Relaxed structures: P63/mmc Pt2B(0001) on F-43m AlSb(110)

15 cells of Pt2B(0001) on 4 of AlSb(110), with [11-20] along [1-10]; the film is strained by −0.6% and −2.6% in the plane and +1.9% along its normal. The learned potential PET-MAD placed the film on the substrate, for up to three pairs of terminations. DFT then relaxed up to 6 Å on each side of the interface, with the rest of the substrate held and the rest of the film rigid, and the same atoms of each slab alone.

The interface (44 Al, 45 B, 90 Pt and 44 Sb atoms), relaxed in r2SCAN+rVV10:
223
Lattice="-8.7189 0 0 -4.3594 -12.3304 0 0 0 51.2" pbc="T T F"
Sb -10.903 -10.596 6.824
Sb -6.543 -10.596 6.824
Sb -6.543 -4.431 6.824
Sb -2.184 -4.431 6.824
Al -8.726 -11.844 7.635
Al -4.366 -11.844 7.635
Al -8.726 -5.679 7.635
Al -4.366 -5.679 7.635
Al -10.896 -9.275 9.152
Al -6.537 -9.275 9.152
Al -6.537 -3.109 9.152
Al -2.177 -3.109 9.152
Sb -8.717 -7.724 9.291
Sb -4.357 -7.724 9.291
Sb -8.717 -1.559 9.291
Sb -4.357 -1.559 9.291
Sb -10.897 -10.76 11.405
Sb -6.538 -10.76 11.405
Sb -6.538 -4.595 11.405
Sb -2.178 -4.595 11.405
Al -8.72 -12.31 11.45
Al -4.36 -12.31 11.45
Al -8.72 -6.145 11.45
Al -4.36 -6.145 11.45
Al -10.899 -9.248 13.607
Al -6.539 -9.248 13.607
Sb -8.719 -7.707 13.607
Sb -4.359 -7.707 13.607
Al -6.539 -3.083 13.607
Al -2.18 -3.083 13.607
Sb -8.719 -1.541 13.607
Sb -4.359 -1.541 13.607
Sb -10.899 -10.789 15.787
Sb -6.539 -10.789 15.787
Al -8.719 -6.165 15.787
Al -4.359 -6.165 15.787
Sb -6.539 -4.624 15.787
Sb -2.18 -4.624 15.787
Al -4.359 0 15.787
Al 0 0 15.787
Al -10.899 -9.248 17.967
Al -6.539 -9.248 17.967
Sb -8.719 -7.707 17.967
Sb -4.359 -7.707 17.967
Al -6.539 -3.083 17.967
Al -2.18 -3.083 17.967
Sb -8.719 -1.541 17.967
Sb -4.359 -1.541 17.967
Sb -10.899 -10.789 20.147
Sb -6.539 -10.789 20.147
Al -8.719 -6.165 20.147
Al -4.359 -6.165 20.147
Sb -6.539 -4.624 20.147
Sb -2.18 -4.624 20.147
Al -4.359 0 20.147
Al 0 0 20.147
Al -10.899 -9.248 22.326
Al -6.539 -9.248 22.326
Sb -8.719 -7.707 22.326
Sb -4.359 -7.707 22.326
Al -6.539 -3.083 22.326
Al -2.18 -3.083 22.326
Sb -8.719 -1.541 22.326
Sb -4.359 -1.541 22.326
Sb -6.543 -10.828 24.445
Sb -10.899 -10.822 24.493
Al -8.749 -6.118 24.466
Al -4.333 -6.116 24.465
Sb -6.542 -4.651 24.471
Sb -2.181 -4.567 24.541
Al -4.35 -0.027 24.518
Al -0.014 -0.021 24.515
Al -6.544 -2.984 26.508
Al -10.901 -9.178 26.582
Al -6.546 -9.245 26.559
Sb -8.7 -7.699 26.592
Sb -4.387 -7.705 26.584
Sb -8.737 -1.539 26.713
Sb -4.346 -1.546 26.716
Al -2.178 -3.13 26.816
Sb -6.542 -10.965 28.542
Sb -10.907 -10.649 28.791
Sb -2.18 -4.922 28.918
Sb -6.565 -3.887 29.01
Al -8.674 -0.116 28.984
Al -4.414 -0.111 28.979
Al -4.627 -6.954 29.082
Al -8.453 -6.928 29.085
Pt -6.533 -6.091 30.301
Pt -12.376 -10.847 31.102
Pt -9.459 -10.847 31.109
Pt -10.916 -8.393 31.073
Pt -9.423 -5.87 31.139
Pt -3.677 -5.884 31.131
Pt -6.559 -1.01 31.093
Pt -6.562 -10.757 31.152
Pt -8.044 -8.302 31.16
Pt -5.07 -8.32 31.155
Pt -7.967 -3.476 31.203
Pt -5.143 -3.487 31.203
Pt -2.194 -3.459 31.155
Pt -3.676 -0.944 31.175
Pt -0.719 -0.938 31.182
B -10.916 -11.695 32.506
B -9.456 -9.159 32.527
B -3.654 -9.16 32.527
B -10.915 -6.749 32.5
B -8.005 -11.627 32.575
B -5.107 -11.622 32.573
B -6.556 -9.114 32.583
B -8.014 -6.71 32.572
B -5.098 -6.714 32.553
B -9.467 -4.206 32.607
B -6.557 -4.235 32.633
B -3.646 -4.208 32.604
B -8.019 -1.765 32.569
B -5.097 -1.77 32.559
B -2.197 -1.756 32.57
Pt -6.551 -5.93 33.767
Pt -12.328 -10.83 33.922
Pt -9.502 -10.831 33.925
Pt -6.556 -10.806 33.913
Pt -10.916 -8.39 33.924
Pt -9.499 -5.92 33.943
Pt -3.623 -5.914 33.937
Pt -2.2 -3.432 33.949
Pt -6.558 -0.971 33.941
Pt -3.66 -0.949 33.947
Pt -8.038 -8.382 33.956
Pt -5.069 -8.379 33.953
Pt -8.022 -3.422 33.963
Pt -5.098 -3.418 33.967
Pt -0.741 -0.945 33.954
Pt -10.912 -11.586 36.345
Pt -8.006 -11.586 36.345
Pt -5.1 -11.586 36.345
Pt -9.459 -9.12 36.345
Pt -6.553 -9.12 36.345
Pt -3.647 -9.12 36.345
Pt -10.912 -6.654 36.345
Pt -8.006 -6.654 36.345
Pt -5.1 -6.654 36.345
Pt -9.459 -4.188 36.345
Pt -6.553 -4.188 36.345
Pt -3.647 -4.188 36.345
Pt -8.006 -1.722 36.345
Pt -5.1 -1.722 36.345
Pt -2.193 -1.722 36.345
B -12.364 -10.78 37.762
B -9.458 -10.78 37.762
B -6.552 -10.78 37.762
B -10.911 -8.314 37.762
B -8.005 -8.314 37.762
B -5.099 -8.314 37.762
B -9.458 -5.848 37.762
B -6.552 -5.848 37.762
B -3.646 -5.848 37.762
B -8.005 -3.382 37.762
B -5.099 -3.382 37.762
B -2.192 -3.382 37.762
B -6.552 -0.916 37.762
B -3.646 -0.916 37.762
B -0.739 -0.916 37.762
Pt -10.912 -11.585 39.179
Pt -8.005 -11.585 39.179
Pt -5.099 -11.585 39.179
Pt -9.458 -9.119 39.179
Pt -6.552 -9.119 39.179
Pt -3.646 -9.119 39.179
Pt -10.912 -6.653 39.179
Pt -8.005 -6.653 39.179
Pt -5.099 -6.653 39.179
Pt -9.458 -4.187 39.179
Pt -6.552 -4.187 39.179
Pt -3.646 -4.187 39.179
Pt -8.005 -1.721 39.179
Pt -5.099 -1.721 39.179
Pt -2.193 -1.721 39.179
Pt -12.367 -10.791 41.587
Pt -9.46 -10.791 41.587
Pt -6.554 -10.791 41.587
Pt -10.914 -8.325 41.587
Pt -8.007 -8.325 41.587
Pt -5.101 -8.325 41.587
Pt -9.46 -5.859 41.587
Pt -6.554 -5.859 41.587
Pt -3.648 -5.859 41.587
Pt -8.007 -3.393 41.587
Pt -5.101 -3.393 41.587
Pt -2.195 -3.393 41.587
Pt -6.554 -0.927 41.587
Pt -3.648 -0.927 41.587
Pt -0.742 -0.927 41.587
B -10.915 -11.595 43.065
B -8.009 -11.595 43.065
B -5.102 -11.595 43.065
B -9.462 -9.129 43.065
B -6.556 -9.129 43.065
B -3.649 -9.129 43.065
B -10.915 -6.663 43.065
B -8.009 -6.663 43.065
B -5.102 -6.663 43.065
B -9.462 -4.197 43.065
B -6.556 -4.197 43.065
B -3.649 -4.197 43.065
B -8.009 -1.731 43.065
B -5.102 -1.731 43.065
B -2.196 -1.731 43.065
Pt -12.37 -10.787 44.445
Pt -9.464 -10.787 44.445
Pt -6.558 -10.787 44.445
Pt -10.917 -8.321 44.445
Pt -8.011 -8.321 44.445
Pt -5.105 -8.321 44.445
Pt -9.464 -5.855 44.445
Pt -6.558 -5.855 44.445
Pt -3.651 -5.855 44.445
Pt -8.011 -3.389 44.445
Pt -5.105 -3.389 44.445
Pt -2.198 -3.389 44.445
Pt -6.558 -0.923 44.445
Pt -3.651 -0.923 44.445
Pt -0.745 -0.923 44.445

The strained slab of P63/mmc Pt2B(0001) alone (45 B and 90 Pt atoms), relaxed in r2SCAN+rVV10:
135
Lattice="-8.7189 0 0 -4.3594 -12.3304 0 0 0 26.88" pbc="T T F"
Pt -12.38 -10.863 6.758
Pt -9.473 -10.863 6.758
Pt -6.567 -10.863 6.758
Pt -10.927 -8.397 6.758
Pt -8.02 -8.396 6.758
Pt -5.115 -8.397 6.758
Pt -9.473 -5.931 6.758
Pt -6.567 -5.93 6.758
Pt -3.661 -5.931 6.758
Pt -8.02 -3.465 6.758
Pt -5.113 -3.465 6.758
Pt -2.207 -3.466 6.758
Pt -6.566 -0.999 6.758
Pt -3.66 -0.999 6.758
Pt -0.754 -0.999 6.758
B -10.926 -11.656 8.146
B -8.02 -11.656 8.147
B -5.113 -11.656 8.146
B -9.473 -9.191 8.146
B -6.567 -9.191 8.146
B -3.66 -9.191 8.146
B -10.926 -6.725 8.146
B -8.02 -6.725 8.146
B -5.113 -6.725 8.146
B -9.472 -4.258 8.147
B -6.566 -4.258 8.146
B -3.66 -4.258 8.146
B -8.019 -1.792 8.146
B -5.113 -1.792 8.146
B -2.207 -1.792 8.146
Pt -12.382 -10.855 9.619
Pt -9.476 -10.855 9.619
Pt -6.569 -10.855 9.619
Pt -10.928 -8.389 9.619
Pt -8.023 -8.389 9.619
Pt -5.115 -8.389 9.619
Pt -9.475 -5.923 9.619
Pt -6.569 -5.924 9.618
Pt -3.663 -5.923 9.619
Pt -8.023 -3.457 9.619
Pt -5.117 -3.457 9.619
Pt -2.21 -3.456 9.619
Pt -6.57 -0.99 9.619
Pt -3.664 -0.99 9.619
Pt -0.757 -0.99 9.619
Pt -10.92 -11.629 12.025
Pt -8.013 -11.629 12.025
Pt -5.107 -11.629 12.025
Pt -9.466 -9.163 12.025
Pt -6.56 -9.163 12.025
Pt -3.654 -9.163 12.025
Pt -10.92 -6.697 12.025
Pt -8.013 -6.697 12.025
Pt -5.107 -6.697 12.025
Pt -9.466 -4.231 12.025
Pt -6.56 -4.231 12.025
Pt -3.654 -4.231 12.025
Pt -8.013 -1.765 12.025
Pt -5.107 -1.765 12.025
Pt -2.201 -1.765 12.025
B -12.372 -10.823 13.442
B -9.465 -10.823 13.442
B -6.559 -10.823 13.442
B -10.918 -8.357 13.442
B -8.012 -8.357 13.442
B -5.106 -8.357 13.442
B -9.465 -5.891 13.442
B -6.559 -5.891 13.442
B -3.653 -5.891 13.442
B -8.012 -3.425 13.442
B -5.106 -3.425 13.442
B -2.2 -3.425 13.442
B -6.559 -0.959 13.442
B -3.653 -0.959 13.442
B -0.747 -0.959 13.442
Pt -10.919 -11.628 14.859
Pt -8.012 -11.628 14.859
Pt -5.106 -11.628 14.859
Pt -9.466 -9.162 14.859
Pt -6.559 -9.162 14.859
Pt -3.653 -9.162 14.859
Pt -10.919 -6.696 14.859
Pt -8.013 -6.696 14.859
Pt -5.106 -6.696 14.859
Pt -9.466 -4.23 14.859
Pt -6.559 -4.23 14.859
Pt -3.653 -4.23 14.859
Pt -8.012 -1.764 14.859
Pt -5.106 -1.764 14.859
Pt -2.2 -1.764 14.859
Pt -12.374 -10.834 17.267
Pt -9.468 -10.834 17.267
Pt -6.561 -10.834 17.267
Pt -10.921 -8.368 17.267
Pt -8.014 -8.368 17.267
Pt -5.108 -8.368 17.267
Pt -9.468 -5.902 17.267
Pt -6.561 -5.902 17.267
Pt -3.655 -5.902 17.267
Pt -8.014 -3.436 17.267
Pt -5.108 -3.436 17.267
Pt -2.202 -3.436 17.267
Pt -6.561 -0.97 17.267
Pt -3.655 -0.97 17.267
Pt -0.749 -0.97 17.267
B -10.922 -11.638 18.745
B -8.016 -11.638 18.745
B -5.11 -11.638 18.745
B -9.469 -9.172 18.745
B -6.563 -9.172 18.745
B -3.657 -9.172 18.745
B -10.922 -6.706 18.745
B -8.016 -6.706 18.745
B -5.11 -6.706 18.745
B -9.469 -4.24 18.745
B -6.563 -4.24 18.745
B -3.657 -4.24 18.745
B -8.016 -1.774 18.745
B -5.11 -1.774 18.745
B -2.203 -1.774 18.745
Pt -12.378 -10.83 20.125
Pt -9.471 -10.83 20.125
Pt -6.565 -10.83 20.125
Pt -10.925 -8.364 20.125
Pt -8.018 -8.364 20.125
Pt -5.112 -8.364 20.125
Pt -9.471 -5.898 20.125
Pt -6.565 -5.898 20.125
Pt -3.659 -5.898 20.125
Pt -8.018 -3.432 20.125
Pt -5.112 -3.432 20.125
Pt -2.206 -3.432 20.125
Pt -6.565 -0.966 20.125
Pt -3.659 -0.966 20.125
Pt -0.752 -0.966 20.125
